Relaxed crystal structures

Ti15Sn4TcO40 (P-1), relaxed in r2SCAN:
{"group": "P-1", "cell": {"a": 9.282, "b": 7.217, "c": 12.915, "alpha": 99.2, "beta": 90.06, "gamma": 50.05}, "sites": [["Tc", "1a", 0, 0, 0], ["Ti", "1d", 0.5, 0, 0], ["Ti", "1c", 0, 0.5, 0], ["Ti", "1e", 0.5, 0.5, 0], ["Ti", "2i", 0.2127, 0.5798, 0.4029], ["Ti", "2i", 0.7118, 0.5749, 0.3997], ["Ti", "2i", 0.2854, 0.9159, 0.5985], ["Ti", "2i", 0.7841, 0.9132, 0.599], ["Ti", "2i", 0.1019, 0.2973, 0.2014], ["Ti", "2i", 0.6003, 0.296, 0.1995], ["Sn", "2i", 0.1027, 0.7967, 0.2032], ["Sn", "2i", 0.6027, 0.7975, 0.2008], ["O", "2i", 0.4247, 0.3458, 0.463], ["O", "2i", 0.9243, 0.346, 0.4624], ["O", "2i", 0.0255, 0.1461, 0.6531], ["O", "2i", 0.5251, 0.146, 0.6547], ["O", "2i", 0.3349, 0.5308, 0.2658], ["O", "2i", 0.8342, 0.5327, 0.2654], ["O", "2i", 0.2308, 0.7397, 0.0583], ["O", "2i", 0.7275, 0.7444, 0.0554], ["O", "2i", 0.1312, 0.9384, 0.8607], ["O", "2i", 0.6306, 0.937, 0.8641], ["O", "2i", 0.0265, 0.2492, 0.0629], ["O", "2i", 0.529, 0.2461, 0.0623], ["O", "2i", 0.3247, 0.6494, 0.6609], ["O", "2i", 0.8242, 0.6496, 0.6613], ["O", "2i", 0.2324, 0.8436, 0.4602], ["O", "2i", 0.7314, 0.8449, 0.4609], ["O", "2i", 0.1367, 0.0449, 0.263], ["O", "2i", 0.6365, 0.0442, 0.2632], ["O", "2i", 0.4337, 0.4475, 0.8609], ["O", "2i", 0.9362, 0.4456, 0.8606]]}

Ti14Sn4TaMoO40 (P-1), relaxed in r2SCAN:
{"group": "P-1", "cell": {"a": 9.305, "b": 7.242, "c": 12.972, "alpha": 99.11, "beta": 89.95, "gamma": 50.05}, "sites": [["Mo", "1a", 0, 0, 0], ["Ti", "1d", 0.5, 0, 0], ["Ti", "1c", 0, 0.5, 0], ["Ta", "1e", 0.5, 0.5, 0], ["Ti", "2i", 0.2156, 0.578, 0.4019], ["Ti", "2i", 0.7159, 0.5791, 0.4016], ["Ti", "2i", 0.2848, 0.9147, 0.593], ["Ti", "2i", 0.7839, 0.9088, 0.6031], ["Ti", "2i", 0.101, 0.299, 0.1979], ["Ti", "2i", 0.6091, 0.2904, 0.2079], ["Sn", "2i", 0.0992, 0.8001, 0.2065], ["Sn", "2i", 0.6037, 0.8001, 0.2018], ["O", "2i", 0.4248, 0.3458, 0.4637], ["O", "2i", 0.924, 0.347, 0.4621], ["O", "2i", 0.0261, 0.1466, 0.6508], ["O", "2i", 0.5253, 0.1459, 0.6553], ["O", "2i", 0.3339, 0.5328, 0.2668], ["O", "2i", 0.834, 0.5348, 0.2663], ["O", "2i", 0.2324, 0.736, 0.0633], ["O", "2i", 0.7275, 0.7445, 0.0557], ["O", "2i", 0.1335, 0.9365, 0.8572], ["O", "2i", 0.6294, 0.9375, 0.8637], ["O", "2i", 0.027, 0.2523, 0.0648], ["O", "2i", 0.5316, 0.2426, 0.0611], ["O", "2i", 0.3245, 0.6491, 0.6593], ["O", "2i", 0.8225, 0.6504, 0.6603], ["O", "2i", 0.233, 0.8435, 0.4595], ["O", "2i", 0.7306, 0.8446, 0.462], ["O", "2i", 0.1356, 0.0473, 0.2635], ["O", "2i", 0.6358, 0.0458, 0.2655], ["O", "2i", 0.4293, 0.4483, 0.8605], ["O", "2i", 0.9365, 0.4436, 0.8602]]}

GaTi14Sn4RuO40 (P-1), relaxed in r2SCAN:
{"group": "P-1", "cell": {"a": 9.272, "b": 7.203, "c": 12.911, "alpha": 99.3, "beta": 90.11, "gamma": 50.07}, "sites": [["Ru", "1a", 0, 0, 0], ["Ti", "1d", 0.5, 0, 0], ["Ti", "1c", 0, 0.5, 0], ["Ga", "1e", 0.5, 0.5, 0], ["Ti", "2i", 0.2109, 0.592, 0.4067], ["Ti", "2i", 0.7099, 0.5752, 0.3986], ["Ti", "2i", 0.2877, 0.9152, 0.602], ["Ti", "2i", 0.7842, 0.9087, 0.5974], ["Ti", "2i", 0.1051, 0.2956, 0.2047], ["Ti", "2i", 0.5917, 0.302, 0.1963], ["Sn", "2i", 0.1032, 0.7953, 0.2021], ["Sn", "2i", 0.6028, 0.7935, 0.1996], ["O", "2i", 0.4247, 0.346, 0.4626], ["O", "2i", 0.9249, 0.3454, 0.4623], ["O", "2i", 0.0261, 0.1463, 0.6542], ["O", "2i", 0.525, 0.146, 0.654], ["O", "2i", 0.3332, 0.5299, 0.2661], ["O", "2i", 0.8344, 0.5308, 0.2652], ["O", "2i", 0.2256, 0.7462, 0.056], ["O", "2i", 0.7284, 0.7419, 0.0549], ["O", "2i", 0.1291, 0.9391, 0.8648], ["O", "2i", 0.6318, 0.9381, 0.864], ["O", "2i", 0.0262, 0.2455, 0.0612], ["O", "2i", 0.5265, 0.244, 0.0641], ["O", "2i", 0.3241, 0.6509, 0.6612], ["O", "2i", 0.8249, 0.6508, 0.6611], ["O", "2i", 0.2318, 0.8428, 0.4609], ["O", "2i", 0.7315, 0.8447, 0.4605], ["O", "2i", 0.1367, 0.043, 0.263], ["O", "2i", 0.6376, 0.0413, 0.2619], ["O", "2i", 0.4373, 0.4461, 0.8594], ["O", "2i", 0.9369, 0.4464, 0.8606]]}

HfTi14Sn4TcO40 (P-1), relaxed in r2SCAN:
{"group": "P-1", "cell": {"a": 9.309, "b": 7.232, "c": 12.974, "alpha": 99.24, "beta": 90.06, "gamma": 50.11}, "sites": [["Tc", "1a", 0, 0, 0], ["Ti", "1d", 0.5, 0, 0], ["Hf", "1c", 0, 0.5, 0], ["Ti", "1e", 0.5, 0.5, 0], ["Ti", "2i", 0.2166, 0.5783, 0.4034], ["Ti", "2i", 0.7135, 0.5734, 0.3995], ["Ti", "2i", 0.2825, 0.9168, 0.6002], ["Ti", "2i", 0.7845, 0.9123, 0.596], ["Ti", "2i", 0.1028, 0.2973, 0.2059], ["Ti", "2i", 0.6013, 0.2939, 0.1991], ["Sn", "2i", 0.1044, 0.7978, 0.2047], ["Sn", "2i", 0.5959, 0.8023, 0.2036], ["O", "2i", 0.425, 0.3467, 0.4635], ["O", "2i", 0.9232, 0.3461, 0.4625], ["O", "2i", 0.0247, 0.1451, 0.6522], ["O", "2i", 0.5267, 0.1459, 0.6527], ["O", "2i", 0.3365, 0.5304, 0.2669], ["O", "2i", 0.8307, 0.5358, 0.2664], ["O", "2i", 0.2301, 0.7347, 0.0577], ["O", "2i", 0.7181, 0.7514, 0.0589], ["O", "2i", 0.1305, 0.9454, 0.8618], ["O", "2i", 0.6328, 0.9345, 0.8631], ["O", "2i", 0.0293, 0.2399, 0.0697], ["O", "2i", 0.5303, 0.245, 0.0619], ["O", "2i", 0.3228, 0.6521, 0.662], ["O", "2i", 0.8236, 0.6504, 0.6586], ["O", "2i", 0.2324, 0.8435, 0.4614], ["O", "2i", 0.7324, 0.8441, 0.4599], ["O", "2i", 0.137, 0.0446, 0.2654], ["O", "2i", 0.635, 0.045, 0.2639], ["O", "2i", 0.435, 0.4475, 0.8605], ["O", "2i", 0.9327, 0.4468, 0.8528]]}

PbTi14Sn4TcO40 (P-1), relaxed in r2SCAN:
{"group": "P-1", "cell": {"a": 9.323, "b": 7.247, "c": 13.017, "alpha": 99.33, "beta": 90.06, "gamma": 50.11}, "sites": [["Tc", "1a", 0, 0, 0], ["Ti", "1d", 0.5, 0, 0], ["Pb", "1c", 0, 0.5, 0], ["Ti", "1e", 0.5, 0.5, 0], ["Ti", "2i", 0.2189, 0.5785, 0.4036], ["Ti", "2i", 0.7148, 0.5715, 0.3995], ["Ti", "2i", 0.2814, 0.9168, 0.602], ["Ti", "2i", 0.784, 0.9132, 0.5936], ["Ti", "2i", 0.1062, 0.2933, 0.2096], ["Ti", "2i", 0.6021, 0.2919, 0.1979], ["Sn", "2i", 0.1053, 0.797, 0.2047], ["Sn", "2i", 0.5952, 0.8013, 0.2053], ["O", "2i", 0.4251, 0.3474, 0.4634], ["O", "2i", 0.9231, 0.3456, 0.4627], ["O", "2i", 0.0242, 0.1444, 0.6518], ["O", "2i", 0.5269, 0.1467, 0.6518], ["O", "2i", 0.3374, 0.5296, 0.2673], ["O", "2i", 0.8299, 0.5353, 0.2678], ["O", "2i", 0.23, 0.7318, 0.0571], ["O", "2i", 0.7122, 0.7556, 0.0608], ["O", "2i", 0.1302, 0.9494, 0.8624], ["O", "2i", 0.6316, 0.9359, 0.8627], ["O", "2i", 0.0302, 0.2329, 0.0738], ["O", "2i", 0.531, 0.2448, 0.0618], ["O", "2i", 0.3218, 0.654, 0.6622], ["O", "2i", 0.8228, 0.6516, 0.6575], ["O", "2i", 0.2326, 0.8431, 0.4618], ["O", "2i", 0.7326, 0.8442, 0.4596], ["O", "2i", 0.1378, 0.0427, 0.266], ["O", "2i", 0.6349, 0.0444, 0.2643], ["O", "2i", 0.4355, 0.4483, 0.86], ["O", "2i", 0.9312, 0.448, 0.8469]]}

CeTi14Sn4TcO40 (P-1), relaxed in r2SCAN:
{"group": "P-1", "cell": {"a": 9.345, "b": 7.237, "c": 13.069, "alpha": 99.61, "beta": 90.22, "gamma": 50.22}, "sites": [["Ti", "1a", 0, 0, 0], ["Ti", "1d", 0.5, 0, 0], ["Ce", "1c", 0, 0.5, 0], ["Tc", "1e", 0.5, 0.5, 0], ["Ti", "2i", 0.2207, 0.5722, 0.4025], ["Ti", "2i", 0.7177, 0.5787, 0.4016], ["Ti", "2i", 0.2785, 0.9136, 0.6009], ["Ti", "2i", 0.7849, 0.9135, 0.5936], ["Ti", "2i", 0.1039, 0.2912, 0.209], ["Ti", "2i", 0.6044, 0.2885, 0.2018], ["Sn", "2i", 0.1048, 0.7972, 0.2049], ["Sn", "2i", 0.5884, 0.8067, 0.2077], ["O", "2i", 0.425, 0.3475, 0.4638], ["O", "2i", 0.9221, 0.3463, 0.4628], ["O", "2i", 0.024, 0.144, 0.6517], ["O", "2i", 0.5284, 0.146, 0.6497], ["O", "2i", 0.3367, 0.5276, 0.2673], ["O", "2i", 0.8267, 0.5355, 0.2677], ["O", "2i", 0.2232, 0.7277, 0.0543], ["O", "2i", 0.7055, 0.7565, 0.063], ["O", "2i", 0.128, 0.9606, 0.8674], ["O", "2i", 0.636, 0.9343, 0.8613], ["O", "2i", 0.0336, 0.2219, 0.0788], ["O", "2i", 0.5325, 0.2393, 0.0632], ["O", "2i", 0.3203, 0.6569, 0.6637], ["O", "2i", 0.8229, 0.6538, 0.6548], ["O", "2i", 0.2323, 0.8428, 0.4627], ["O", "2i", 0.7344, 0.8415, 0.4584], ["O", "2i", 0.1383, 0.0392, 0.2686], ["O", "2i", 0.6347, 0.043, 0.2649], ["O", "2i", 0.4373, 0.4487, 0.8557], ["O", "2i", 0.9307, 0.4526, 0.8414]]}

CeTi14Sn4TcO40 (P1), relaxed in r2SCAN:
{"group": "P1", "cell": {"a": 9.34, "b": 7.243, "c": 13.06, "alpha": 99.58, "beta": 90.23, "gamma": 50.18}, "sites": [["Ce", "1a", 0.2967, 0.88, 0.5944], ["Tc", "1a", 0.7948, 0.904, 0.598], ["Ti", "1a", 0.0112, 0.0016, 0.0008], ["Ti", "1a", 0.5097, -0.0258, -0.0044], ["Ti", "1a", 0.0099, 0.4983, -0.0031], ["Ti", "1a", 0.5051, 0.4797, 0.0059], ["Ti", "1a", 0.2162, 0.5824, 0.3961], ["Ti", "1a", 0.7291, 0.5744, 0.3967], ["Ti", "1a", 0.8004, 0.4114, 0.5965], ["Ti", "1a", 0.2888, 0.4048, 0.596], ["Ti", "1a", 0.7181, 0.092, 0.3989], ["Ti", "1a", 0.2207, 0.0898, 0.3885], ["Ti", "1a", 0.1091, 0.2954, 0.194], ["Ti", "1a", 0.6081, 0.2926, 0.2008], ["Ti", "1a", 0.906, 0.6935, 0.8025], ["Ti", "1a", 0.4062, 0.6889, 0.8065], ["Sn", "1a", 0.0999, 0.8024, 0.2003], ["Sn", "1a", 0.6045, 0.7987, 0.1995], ["Sn", "1a", 0.8845, 0.2107, 0.8051], ["Sn", "1a", 0.4005, 0.1972, 0.8009], ["O", "1a", 0.418, 0.3734, 0.4672], ["O", "1a", 0.9298, 0.3456, 0.4604], ["O", "1a", 0.5944, 0.6434, 0.5315], ["O", "1a", 0.0758, 0.671, 0.5406], ["O", "1a", 0.0027, 0.1597, 0.6609], ["O", "1a", 0.5207, 0.1309, 0.6527], ["O", "1a", 0.9699, 0.8574, 0.3422], ["O", "1a", 0.478, 0.855, 0.342], ["O", "1a", 0.3307, 0.5325, 0.2619], ["O", "1a", 0.8359, 0.5345, 0.2623], ["O", "1a", 0.66, 0.4713, 0.738], ["O", "1a", 0.1656, 0.4475, 0.7332], ["O", "1a", 0.2248, 0.7451, 0.0563], ["O", "1a", 0.7284, 0.7455, 0.0562], ["O", "1a", 0.7691, 0.2553, 0.9488], ["O", "1a", 0.2728, 0.256, 0.9464], ["O", "1a", 0.1223, 0.9419, 0.8678], ["O", "1a", 0.632, 0.9312, 0.8657], ["O", "1a", 0.8665, 0.0639, 0.1363], ["O", "1a", 0.37, 0.0648, 0.1359], ["O", "1a", 0.0289, 0.2467, 0.0617], ["O", "1a", 0.5277, 0.2472, 0.0647], ["O", "1a", 0.9763, 0.7446, 0.9355], ["O", "1a", 0.4739, 0.749, 0.9434], ["O", "1a", 0.3282, 0.6201, 0.68], ["O", "1a", 0.8287, 0.6426, 0.6612], ["O", "1a", 0.6774, 0.3518, 0.3373], ["O", "1a", 0.1742, 0.3581, 0.334], ["O", "1a", 0.2191, 0.8558, 0.4378], ["O", "1a", 0.7312, 0.847, 0.4561], ["O", "1a", 0.7625, 0.1658, 0.5375], ["O", "1a", 0.2604, 0.1773, 0.5258], ["O", "1a", 0.1343, 0.0513, 0.2565], ["O", "1a", 0.631, 0.0526, 0.2646], ["O", "1a", 0.8605, 0.9533, 0.7428], ["O", "1a", 0.364, 0.9479, 0.7532], ["O", "1a", 0.4368, 0.4377, 0.8667], ["O", "1a", 0.9329, 0.4444, 0.8636], ["O", "1a", 0.5624, 0.5567, 0.1414], ["O", "1a", 0.0627, 0.5581, 0.1374]]}
